Relaxed structures: amorphous Mo63B27Si10

A learned potential made each cell by melting and quenching, and DFT then relaxed it at 0 K.

A cell of the glass, with its volume free (B26Mo61Si10), relaxed in r2SCAN:
97
Lattice="10.7888 0 0 0 10.7888 0 0 0 10.7888" pbc="T T T"
Mo 0.833 5.883 0.04
Mo 8.994 6.952 0.109
Si 2.616 7.645 0.088
B 6.7 10.395 0.106
B 3.654 0.036 0.352
Mo 4.724 8.867 0.752
B 7.334 8.9 0.815
Mo 2.05 3.671 0.855
B 1.448 1.452 0.967
B 3.227 1.692 1.146
Mo 8.71 2.619 1.393
B 6.495 2.995 1.352
Mo 3.925 5.804 1.431
Mo 6.597 6.774 1.363
Mo 0.475 8.366 1.416
Mo 5.353 0.851 1.497
B 0.16 2.455 1.642
B 5.812 4.614 1.637
Mo 8.078 0.219 1.823
Mo 10.197 4.701 1.948
Mo 10.754 0.148 2.081
B 8.472 6.172 2.392
Mo 8.924 8.451 2.46
Mo 2.653 10.578 2.481
Mo 4.59 2.996 2.677
B 2.959 4.335 2.807
Mo 2.96 7.993 2.752
B 5.135 7.493 2.892
Mo 6.17 9.449 2.881
Mo 1.501 5.819 3.07
Mo 1.773 2.341 3.153
Mo 7.424 4.326 3.247
Mo 6.883 1.465 3.768
Mo 9.767 2.301 3.766
Mo 4.777 5.564 3.904
B 0.297 4.086 4.135
Mo 0.579 8.636 4.137
Si 9.315 10.49 4.054
Mo 9.839 6.251 4.167
Mo 7.083 7.007 4.19
B 2.75 9.419 4.498
Mo 4.113 0.499 4.724
Mo 1.166 0.391 4.853
Si 5.347 3.138 5.003
Mo 2.878 3.951 5.003
B 7.9 2.888 5.146
Mo 4.697 8.313 5.067
B 0.903 5.214 5.271
Si 6.659 10.135 5.267
Mo 2.544 6.839 5.414
Mo 8.81 8.694 5.678
Mo 9.511 4.23 5.84
B 8.504 6.447 6.044
B 10.576 10 5.977
Mo 0.984 2.694 6.101
Mo 6.865 4.809 6.1
Mo 9.148 1.037 6.151
Mo 6.478 1.654 6.702
Mo 10.78 6.776 6.719
Mo 1.907 8.982 6.678
B 1.837 5.092 6.77
Mo 4.407 5.354 6.812
Mo 6.586 7.448 7.017
Si 2.658 0.526 7.11
Mo 4.091 2.368 7.11
B 10.515 8.872 7.219
Mo 5.024 10.101 7.218
Si 4.097 7.824 7.54
Si 7.681 10.216 7.674
B 10.252 2.139 7.808
Mo 0.39 0.118 8.061
Mo 8.29 3.019 8.128
Mo 8.548 5.551 8.143
B 1.137 2.287 8.339
Mo 0.204 4.305 8.261
B 6.304 5.491 8.259
Mo 8.842 8.039 8.426
Si 5.798 3.441 8.527
Mo 2.152 6.521 8.464
B 9.049 0.943 8.632
Mo 2.821 3.924 8.618
B 10.467 6.367 8.992
Mo 0.481 8.391 9.312
Mo 3.08 9.535 9.289
Mo 5.132 0.58 9.449
B 7.051 6.683 9.379
Mo 6.276 8.781 9.417
Mo 4.811 6.442 9.581
Mo 2.582 1.454 9.72
Mo 10.53 1.987 10.145
Mo 8.951 10.016 10.22
Mo 7.26 1.728 10.277
Si 9.505 4.359 10.262
B 3 5.306 10.31
Mo 7.025 4.627 10.41
Si 0.877 10.462 10.596
Mo 4.622 3.347 10.757

A cell of the glass, with its volume free (B28Mo65Si10), relaxed in r2SCAN:
103
Lattice="10.9994 0 0 0 10.9994 0 0 0 10.9994" pbc="T T T"
Mo 6.582 2.305 0.307
B 10.327 10.16 0.274
Mo 1.381 0.024 0.365
B 10.634 3.222 0.404
Mo 8.874 0.766 0.714
Si 6.626 7.996 0.661
Mo 3.366 9.206 0.691
Mo 8.425 4.189 0.933
Mo 1.949 2.577 1.189
Mo 6.363 10.509 1.152
Si 2.874 4.93 1.29
B 4.424 2.293 1.372
Mo 0.069 5.177 1.404
Mo 0.194 8.37 1.35
Mo 8.804 7.125 1.48
B 8.864 9.536 1.534
Mo 5.462 4.25 1.744
B 8.077 2.305 2.121
Si 4.893 7.635 2.236
Mo 3.661 0.426 2.286
B 1.421 0.802 2.347
Mo 2.276 7.21 2.349
B 1.867 9.828 2.397
Mo 10.415 2.426 2.545
Mo 10.629 10.658 2.727
B 9.059 5.431 2.937
B 9.506 8.665 3.032
Mo 6.031 1.823 3.099
Mo 7.081 8.747 3.114
Mo 6.878 5.941 3.152
Mo 8.14 0.244 3.329
B 5.636 10.681 3.435
Mo 4.068 5.615 3.489
Mo 3.685 2.958 3.551
Mo 10.866 6.732 3.633
Mo 1.516 4.382 3.653
B 8.665 7.243 3.703
B 10.233 4.453 3.77
Mo 3.779 9.277 3.772
Mo 8.043 3.565 3.922
B 5.727 4.002 3.988
B 10.079 1.135 4.313
Mo 0.885 8.99 4.287
Mo 1.473 1.003 4.449
Mo 5.181 7.434 4.951
B 7.403 7.452 4.996
Mo 4.253 0.738 5.141
Mo 2.366 7.037 5.199
Mo 9.006 5.818 5.4
Mo 9.185 8.83 5.362
Mo 10.387 2.966 5.469
Mo 6.449 9.839 5.477
Mo 8.111 1.424 5.629
Mo 6.449 5.316 5.687
Si 2.08 2.985 5.801
B 10.894 7.343 5.797
Mo 5.669 2.834 5.876
Mo 3.753 4.811 5.941
Si 2.496 9.921 5.923
Mo 0.693 5.232 6.099
Mo 10.513 0.067 6.24
B 6.306 0.844 6.521
B 5.062 6.466 7.046
Si 1.757 0.926 7.105
Mo 4.224 8.493 7.137
Mo 7.096 7.565 7.34
Mo 8.383 4.05 7.375
Mo 1.436 8.042 7.37
B 9.356 1.65 7.452
B 1.997 4.211 7.616
B 6.168 9.488 7.574
Mo 4.743 0.144 7.671
Mo 9.684 6.863 7.831
B 0.82 10.158 7.805
Si 9.751 9.27 7.866
Mo 0.226 2.829 7.983
Mo 7.828 10.891 7.98
Mo 3.375 2.572 8.114
Mo 5.758 4.762 8.335
Mo 3.237 5.865 8.313
Si 0.753 5.804 8.531
Mo 6.282 2.153 8.578
B 5.317 7.024 8.759
Mo 2.627 10.492 9.002
Mo 10.554 0.301 9.214
Si 3.359 8.11 9.443
Mo 8.836 2.204 9.565
Mo 9.909 4.543 9.617
B 7.584 4.036 9.673
Mo 0.539 8.785 9.691
Mo 5.703 9.205 9.65
B 2.157 1.747 9.919
Mo 7.512 6.364 9.892
B 7.001 0.34 10.086
Mo 1.608 4.027 10.053
B 0.35 2.103 10.276
Mo 8.588 9.179 10.252
Mo 4.198 3.538 10.403
Si 10.091 6.872 10.419
Mo 4.34 0.797 10.581
B 6.293 4.646 10.691
Mo 1.744 6.661 10.72
Mo 4.732 6.414 10.891

A cell of the glass, with its volume free (B26Mo61Si10), relaxed in r2SCAN:
97
Lattice="10.8067 0 0 0 10.8067 0 0 0 10.8067" pbc="T T T"
Mo 5.034 1.914 0.062
Si 2.75 5.782 0.149
Mo 5.128 4.902 0.287
Mo 7.45 3.79 0.465
B 0.088 10.326 0.65
B 1.496 2.777 0.744
B 10.503 2.935 0.857
Mo 4.119 7.522 1.211
Mo 5.135 10.26 1.351
Mo 7.761 9.267 1.548
Mo 7.184 1.144 1.675
Mo 9.431 4.898 1.739
Mo 1.106 6.703 1.745
B 9.47 10.789 1.69
Mo 2.421 9.896 1.801
Mo 3.369 2.743 2.022
Mo 0.637 1.126 2.054
Si 9.096 7.254 2.104
Mo 6.633 6.419 2.388
Mo 9.112 2.532 2.641
Mo 6.02 3.526 2.64
Mo 1.011 4.002 2.648
B 5.847 8.53 2.638
Mo 10.689 9.067 2.558
Mo 3.739 5.318 2.849
B 4.197 9.096 2.973
B 6.699 10.274 3.132
Mo 4.772 0.994 3.453
B 1.746 5.799 3.689
Mo 2.246 8.01 3.712
Mo 8.954 0.059 3.824
B 9.967 4.092 4.103
B 5.621 5.326 4.119
Mo 10.48 6.374 4.121
Mo 7.832 8.396 4.189
Si 7.107 1.855 4.266
Si 0.279 2.188 4.263
Mo 7.814 4.554 4.402
Mo 4.844 7.528 4.422
Mo 1.36 10.712 4.45
Si 2.584 3.101 4.628
B 6.867 6.476 4.761
Si 3.678 9.922 4.833
Mo 5.055 3.284 5.13
Mo 6.204 10.248 5.236
Mo 10.274 8.788 5.442
Mo 2.778 5.916 5.582
B 10.311 0.326 5.666
Mo 9.168 2.285 5.756
Mo 0.489 4.416 5.953
B 8.599 10.463 5.978
Mo 3.845 1.151 6.352
Mo 5.601 5.467 6.423
Mo 8.644 6.606 6.417
B 0.379 6.705 6.437
Si 6.36 7.805 6.405
Mo 2.29 8.422 6.357
Mo 1.185 1.756 6.617
B 0.722 10.242 6.608
Si 7.411 3.763 6.722
B 4.232 7.247 6.748
Mo 6.909 1.108 6.971
Mo 3.109 3.761 7.117
Mo 4.63 9.529 7.294
B 10.44 3.047 7.613
Mo 7.958 9.107 7.632
Mo 9.783 0.381 7.867
Mo 0.056 8.384 8.023
B 1.12 3.897 8.234
Mo 10.055 5.339 8.176
B 2.923 1.841 8.346
Mo 2.03 10.588 8.336
Mo 5.538 2.852 8.373
Mo 1.989 6.199 8.366
B 4.341 0.678 8.65
B 2.676 8.39 8.56
Mo 8.539 2.855 8.738
Si 4.481 5.102 8.674
Mo 7.193 5.261 8.742
B 8.844 7.274 8.681
Mo 5.218 7.313 8.884
Mo 6.76 0.22 9.324
Mo 0.499 2.08 9.504
B 0.223 10.545 9.706
Mo 2.954 3.548 9.886
B 3.245 7.467 9.891
Mo 9.201 9.213 10.029
Mo 4.101 9.599 9.98
B 9.045 4.871 10.18
B 7.177 1.996 10.269
Si 6.478 8.819 10.316
Mo 0.601 4.65 10.539
Mo 10.3 6.901 10.464
Mo 1.42 8.756 10.517
Mo 2.621 0.953 10.711
Mo 9.243 1.145 10.698
Mo 7.639 6.705 10.717

A cell of the glass, with its volume free (B28Mo65Si10), relaxed in r2SCAN:
103
Lattice="11.0067 0 0 0 11.0067 0 0 0 11.0067" pbc="T T T"
B 10.817 4.36 0.414
Mo 1.075 2.477 0.503
Mo 1.809 5.475 0.482
Mo 9.921 0.792 0.702
Mo 6.795 7.18 0.654
Mo 4.722 9.009 0.709
B 6.157 10.675 0.923
Mo 8.939 5.511 1.12
Si 5.154 3.209 1.16
Mo 4.362 5.786 1.303
B 9.895 3.167 1.43
B 3.247 10.466 1.378
Mo 7.652 2.839 1.798
Mo 9.273 8.51 1.804
Mo 2.001 8.52 2.048
Mo 4.888 0.894 2.146
Mo 1.771 0.681 2.303
Mo 2.926 3.337 2.255
Si 0.08 6.828 2.268
Mo 7.824 0.297 2.379
Mo 0.304 4.386 2.663
Mo 6.696 5.094 2.669
B 7.613 7.188 2.721
Mo 6.496 9.166 2.741
Si 10.658 10.343 2.685
Si 2.32 5.893 2.977
B 9.093 3.965 3.099
Mo 9.999 1.814 3.268
Mo 4.198 7.492 3.445
Si 5.745 2.721 3.584
Mo 3.649 10.158 3.63
B 1.423 9.819 3.704
Mo 4.464 4.852 3.941
Mo 9.203 6.114 3.896
B 8.286 8.18 4.049
Si 1.178 2.451 4.088
B 0.418 5.89 4.407
B 2.294 8.512 4.446
Mo 10.919 8.273 4.474
B 5.415 9.13 4.536
Mo 8.827 10.286 4.498
Mo 3.479 1.82 4.623
Mo 7.9 2.434 4.774
Mo 6.424 6.989 4.801
Mo 0.52 0.232 5.03
Mo 2.098 4.439 5.102
Mo 5.638 0.479 5.218
Mo 10.315 3.915 5.313
Si 7.931 4.844 5.749
B 10.551 6.351 5.864
Mo 1.92 6.898 5.885
Mo 5.643 3.592 6.008
Mo 4.075 8.596 6.127
Mo 6.91 9.507 6.124
B 10.301 9.694 6.155
Mo 8.562 7.464 6.403
Mo 2.907 10.93 6.39
Mo 4.486 5.936 6.501
Mo 9.251 0.959 6.56
B 6.855 1.672 6.611
Mo 1.378 2.137 6.884
B 6.106 7.598 6.909
B 0.736 4.36 7.036
B 4.945 10.484 7.115
B 2.146 8.653 7.409
Mo 2.984 4.209 7.576
Mo 10.971 7.819 7.587
Mo 4.352 1.835 7.695
Mo 0.764 10.387 7.707
Si 10.08 2.911 7.753
Mo 9.642 5.282 7.795
Mo 6.829 5.744 7.895
B 4.744 7.533 7.999
Mo 8.832 9.702 7.966
Mo 7.372 3.023 8.199
Mo 6.523 0.254 8.335
B 5.234 4.115 8.477
B 2.478 0.66 8.633
Mo 2.282 6.605 8.597
Mo 3.795 9.599 8.863
Mo 6.483 8.477 8.996
B 0.117 6.239 9.114
B 1.533 8.75 9.118
B 2.361 2.317 9.172
Mo 0.271 1.303 9.28
Mo 0.834 4.086 9.276
Si 8.791 0.83 9.362
B 5.494 2.63 9.512
B 8.325 5.158 9.632
Mo 8.793 7.356 9.686
Mo 4.707 6.425 9.815
Mo 10.355 9.682 9.997
B 10.055 5.399 10.146
Mo 3.614 3.868 10.201
B 5.644 10.375 10.209
Mo 9.213 3.218 10.29
Mo 3.984 1.093 10.551
Mo 6.519 4.514 10.571
Si 2.79 7.868 10.717
Mo 1.727 10.486 10.692
Mo 6.831 1.469 10.804
Mo 0.301 7.6 10.792
Mo 7.808 9.817 10.854

A cell of the glass, with its volume free (B26Mo61Si10), relaxed in r2SCAN:
97
Lattice="10.8076 0 0 0 10.8076 0 0 0 10.8076" pbc="T T T"
Mo 10.553 2.88 0.079
B 5.426 0.34 0.325
B 10.69 0.525 0.389
Mo 6.837 5.019 0.354
Mo 4.119 5.049 0.498
Mo 3.307 7.53 0.542
B 7.101 0.525 0.736
Mo 5.232 2.526 0.791
Mo 1.335 9.673 0.817
Mo 8.963 9.805 0.847
Mo 9.62 5.333 0.936
Si 7.917 7.385 1.086
Mo 7.736 2.833 1.334
B 9.514 1.244 1.428
Mo 6.128 9.303 1.507
Mo 3.637 0.607 1.658
Mo 1.135 4.617 1.889
Mo 1.185 1.598 2.022
Mo 0.987 7.404 2.015
B 5.724 4.228 2.203
Mo 5.636 6.666 2.3
Mo 3.294 3.515 2.65
Si 3.193 6.174 2.687
Mo 3.664 8.762 2.719
Mo 9.861 2.92 2.879
Mo 7.647 0.69 2.963
Si 9.653 6.831 3.029
Mo 7.714 5.372 3.079
Mo 10.111 10.681 3.233
Si 1.53 9.699 3.403
Mo 7.966 8.603 3.515
Mo 5.135 2.399 3.844
B 1.314 3.181 3.834
B 5.732 8.26 3.798
Mo 5.254 10.391 3.895
Si 7.581 3.086 3.996
B 2.272 7.604 4.215
Mo 2.572 1.147 4.319
B 0.354 1.74 4.319
Mo 10.252 4.831 4.521
B 6.531 6.808 4.532
Mo 1.899 5.329 4.618
B 4.266 4.448 4.835
Mo 0.136 8.02 4.751
B 2.953 3.321 4.886
Mo 4.311 6.81 4.959
B 8.455 10.49 4.963
Mo 9.221 1.914 5.393
B 4.236 0.671 5.474
Mo 2.937 9.37 5.512
Mo 6.622 1.014 5.554
Mo 6.399 4.492 5.65
Mo 8.519 6.772 5.69
B 9.066 9.033 5.704
Mo 6.689 8.884 5.832
Mo 0.215 10.771 5.942
Mo 1.236 2.751 6.224
B 10.707 6.384 6.379
B 4.983 10.341 6.381
Mo 4.452 2.557 6.481
B 0.873 4.971 6.634
Mo 9.397 4.25 6.825
Mo 2.045 7.149 6.826
Mo 3.33 4.828 6.897
Mo 5.738 6.472 7.218
B 1.404 9.392 7.177
Mo 8.532 10.586 7.307
Mo 2.81 0.347 7.423
B 7.925 5.78 7.498
Mo 10.3 8.386 7.502
B 6.251 10.674 7.52
B 6.99 4.384 7.745
Si 9.958 1.948 7.868
Mo 7.064 2.16 7.873
Mo 4.769 8.83 7.907
Si 2.837 2.727 8.351
Mo 7.727 7.926 8.368
Si 10.184 6.105 8.562
Mo 0.716 3.954 8.744
Si 3.648 6.55 8.93
B 6.966 5.715 8.981
Mo 0.162 10.615 9.037
Mo 5.084 4.147 9.051
Mo 4.878 1.339 9.18
Mo 1.912 8.604 9.18
B 9.002 9.563 9.277
Mo 8.595 4.039 9.369
Mo 6.77 10.123 9.597
Mo 8.707 1.136 10.015
B 6.779 2.762 10.006
B 8.347 6.352 9.988
Si 2.338 0.652 10.056
Mo 5.848 7.273 10.177
Mo 1.393 5.765 10.253
Mo 10.097 7.834 10.344
Mo 4.076 9.621 10.299
Mo 2.632 3.013 10.77

A cell of the glass, with its volume free (B28Mo65Si10), relaxed in r2SCAN:
103
Lattice="11.0004 0 0 0 11.0004 0 0 0 11.0004" pbc="T T T"
B 4.929 6.03 0.039
B 2.615 5.552 0.104
Mo 7.091 5.19 0.205
Mo 1.09 7.417 0.315
Mo 1.931 10.212 0.278
B 4.371 9.858 0.438
Mo 6.33 2.519 0.649
Mo 2.172 3.26 0.643
Mo 9.879 5.777 0.681
Mo 10.841 1.395 0.772
Mo 8.302 10.988 0.75
Mo 8.272 7.8 1.015
B 10.99 3.86 1.086
Mo 3.601 7.669 1.21
B 5.54 0.488 1.289
Mo 10.565 9.785 1.347
Mo 8.838 3.193 1.466
Si 4.098 4.741 1.604
Mo 6.25 9.323 1.853
Si 2.17 1.146 2.063
Mo 5.838 6.559 2.138
Mo 1.412 5.402 2.165
B 8.113 5.617 2.15
Si 1.708 8.619 2.44
Mo 4.413 2.3 2.547
Mo 3.924 10.421 2.603
Mo 7.007 1.368 3.023
Mo 0.393 2.732 2.963
Si 8.646 9.39 2.954
Mo 10.477 7.642 3.118
Mo 6.6 4.195 3.243
Mo 9.565 0.661 3.411
Mo 9.838 4.97 3.499
B 8.865 2.852 3.622
Mo 0.928 10.588 3.691
Mo 3.633 5.628 3.929
Mo 7.742 7.15 3.887
B 5.055 0.653 4.114
Mo 4.85 8.145 4.193
Mo 6.67 10.089 4.343
B 3.868 3.5 4.407
Si 1.253 6.506 4.416
B 5.832 6.03 4.464
Mo 3.03 1.424 4.68
Si 2.928 9.686 4.771
B 7.676 3.041 4.855
Mo 1.314 4.087 5.021
Si 0.621 1.631 5.094
B 5.154 4.524 5.242
B 2.932 7.371 5.201
Mo 5.637 2.348 5.356
Mo 9.11 9.101 5.511
Mo 8.234 0.922 5.663
Mo 9.77 3.236 5.712
Mo 0.865 8.648 5.829
Mo 7.394 5.101 5.903
Mo 10.171 6.185 5.886
B 8.276 7.146 5.932
Mo 4.848 10.757 6.258
Mo 10.653 0.022 6.531
Mo 3.29 3.78 6.511
Mo 4.664 6.289 6.52
Mo 6.51 8.215 6.541
B 7.126 10.265 6.484
B 7.684 2.926 6.666
Mo 3.571 8.563 6.922
Mo 1.902 6.277 7.064
Si 2.297 10.734 7.087
Si 0.198 4.319 7.416
Mo 1.181 1.999 7.604
Mo 5.743 3.771 7.626
B 0.018 7.569 7.578
Mo 6.586 1.117 7.698
B 10.33 9.165 7.761
Si 9.409 1.855 7.851
Mo 8.737 7.399 7.961
Mo 3.866 1.597 8.154
B 3.894 5.084 8.205
Mo 8.649 4.373 8.379
B 5.179 8.002 8.391
Mo 8.39 10.271 8.358
Mo 6.418 6.065 8.802
B 6.795 8.579 8.778
Mo 1.482 8.841 8.837
Mo 2.083 4.174 9.091
B 2.126 0.282 9.21
Mo 10.93 6.073 9.153
Mo 3.9 9.823 9.209
Mo 10.787 0.194 9.418
Mo 3.43 6.851 9.366
B 5.696 2.211 9.473
B 6.731 3.701 9.607
B 1.559 1.782 9.934
Mo 10.707 3.23 9.893
B 8.596 6.35 9.918
Mo 8.209 1.992 9.989
Mo 4.507 4.062 10.146
Mo 9.922 8.544 10.13
Mo 6.116 10.914 10.149
B 7.626 9.209 10.281
Mo 5.713 8.069 10.639
Mo 3.815 1.217 10.893
B 0.879 5.027 10.934
